Relaxed structures: Pm-3m TiRu(110) on P42/nmc ZrO2(100)

3 cells of TiRu(110) on 2 of ZrO2(100), with [1-11] along [001]; the film is strained by −2.0% and −4.2% in the plane and +2.2% along its normal. The learned potential PET-MAD placed the film on the substrate, for up to three pairs of terminations. DFT then relaxed up to 6 Å on each side of the interface, with the rest of the substrate held and the rest of the film rigid, and the same atoms of each slab alone.

The interface (44 O, 18 Ru, 18 Ti and 22 Zr atoms), relaxed in r2SCAN+rVV10:
102
Lattice="0 5.2012 0 -7.1917 0 0 0 0 44.8" pbc="T T F"
O -5.395 0.977 6.731
O -1.799 0.977 6.731
O -5.395 3.428 6.786
O -1.799 3.428 6.786
Zr -3.596 2.107 7.07
Zr 0 2.107 7.07
Zr -5.393 4.759 8.336
Zr -1.797 4.759 8.336
O -7.19 0.749 8.59
O -3.594 0.749 8.59
O -3.597 3.389 8.623
O -0.001 3.389 8.623
O -5.396 4.185 10.4
O -1.8 4.185 10.4
O -5.393 1.598 10.554
O -1.797 1.598 10.554
Zr -7.189 2.546 10.557
Zr -3.593 2.546 10.557
Zr -5.394 0 12.242
Zr -1.798 0 12.242
O -3.596 1.041 12.242
O 0 1.041 12.242
O -3.596 3.642 12.242
O 0 3.642 12.242
O -5.394 1.559 14.04
O -1.798 1.559 14.04
Zr -3.596 2.601 14.04
Zr 0 2.601 14.04
O -5.394 4.16 14.04
O -1.798 4.16 14.04
Zr -5.394 0 15.838
Zr -1.798 0 15.838
O -3.596 1.041 15.838
O 0 1.041 15.838
O -3.596 3.642 15.838
O 0 3.642 15.838
O -5.394 1.559 17.636
O -1.798 1.559 17.636
Zr -3.596 2.601 17.636
Zr 0 2.601 17.636
O -5.394 4.16 17.636
O -1.798 4.16 17.636
Zr -5.394 0 19.433
Zr -1.798 0 19.433
O -3.596 1.041 19.433
O 0 1.041 19.433
O -3.596 3.642 19.433
O 0 3.642 19.433
O -1.806 1.591 21.144
Zr -3.609 2.558 21.184
Zr -0.002 2.587 21.187
O -5.395 4.179 21.225
O -5.412 1.547 21.262
O -1.76 4.15 21.253
O -0.105 0.877 22.959
O -3.591 1.006 22.982
O -3.652 3.628 22.977
O -7.032 3.576 23.076
Zr -5.369 5.126 23.125
Zr -1.897 4.96 23.154
Zr -0.284 2.224 24.55
O -5.546 1.603 24.769
Zr -3.635 2.456 24.752
O -1.782 3.667 24.843
O -1.966 1.045 24.886
O -4.674 4.414 25.125
Ti -3.697 5.019 26.826
Ti -5.948 1.63 26.923
Ti -1.292 3.497 26.957
Ru -6.033 4.137 27.038
Ru -1.258 0.914 27.063
Ru -3.634 2.477 27.342
Ru -0.04 2.526 29.232
Ti -0.034 5.13 29.171
Ru -4.85 0.75 29.276
Ti -2.421 1.626 29.27
Ti -4.845 3.401 29.265
Ru -2.426 4.273 29.28
Ti -6.033 1.647 31.447
Ti -1.232 3.391 31.444
Ru -1.227 0.792 31.471
Ru -3.634 2.517 31.484
Ru -6.037 4.244 31.473
Ti -3.635 5.117 31.469
Ru -4.83 0.783 33.663
Ti -2.435 1.652 33.688
Ru -0.036 2.517 33.663
Ti -4.832 3.386 33.688
Ru -2.433 4.251 33.663
Ti -0.037 5.119 33.688
Ru -1.233 0.784 35.87
Ti -6.027 1.651 35.935
Ru -3.631 2.518 35.87
Ti -1.233 3.385 35.935
Ru -6.028 4.252 35.87
Ti -3.63 5.119 35.935
Ru -4.827 0.782 37.954
Ru -0.033 2.516 37.954
Ru -2.43 4.249 37.954
Ti -2.427 1.655 38.14
Ti -4.824 3.389 38.14
Ti -0.03 5.122 38.14

The strained slab of Pm-3m TiRu(110) alone (18 Ru and 18 Ti atoms), relaxed in r2SCAN+rVV10:
36
Lattice="0 5.2012 0 -7.1917 0 0 0 0 25.6" pbc="T T F"
Ti -6.011 1.67 7.19
Ti -1.217 3.404 7.19
Ti -3.614 5.137 7.19
Ru -1.218 0.803 7.415
Ru -3.615 2.536 7.415
Ru -6.012 4.27 7.415
Ti -2.416 1.67 9.446
Ti -4.813 3.404 9.446
Ti -0.019 5.137 9.446
Ru -4.813 0.803 9.503
Ru -0.018 2.537 9.503
Ru -2.416 4.27 9.503
Ru -1.218 0.803 11.703
Ti -6.012 1.669 11.679
Ru -3.615 2.536 11.703
Ti -1.217 3.403 11.679
Ru -6.012 4.27 11.703
Ti -3.615 5.137 11.679
Ru -4.813 0.802 13.88
Ti -2.417 1.67 13.905
Ru -0.018 2.535 13.88
Ti -4.815 3.404 13.905
Ru -2.416 4.269 13.88
Ti -0.02 5.138 13.905
Ru -1.216 0.803 16.087
Ru -3.613 2.537 16.087
Ru -6.011 4.27 16.087
Ti -6.01 1.67 16.152
Ti -1.215 3.404 16.152
Ti -3.612 5.137 16.152
Ru -4.81 0.8 18.172
Ru -0.015 2.534 18.172
Ru -2.413 4.268 18.172
Ti -2.41 1.673 18.358
Ti -4.807 3.407 18.358
Ti -0.012 5.141 18.358
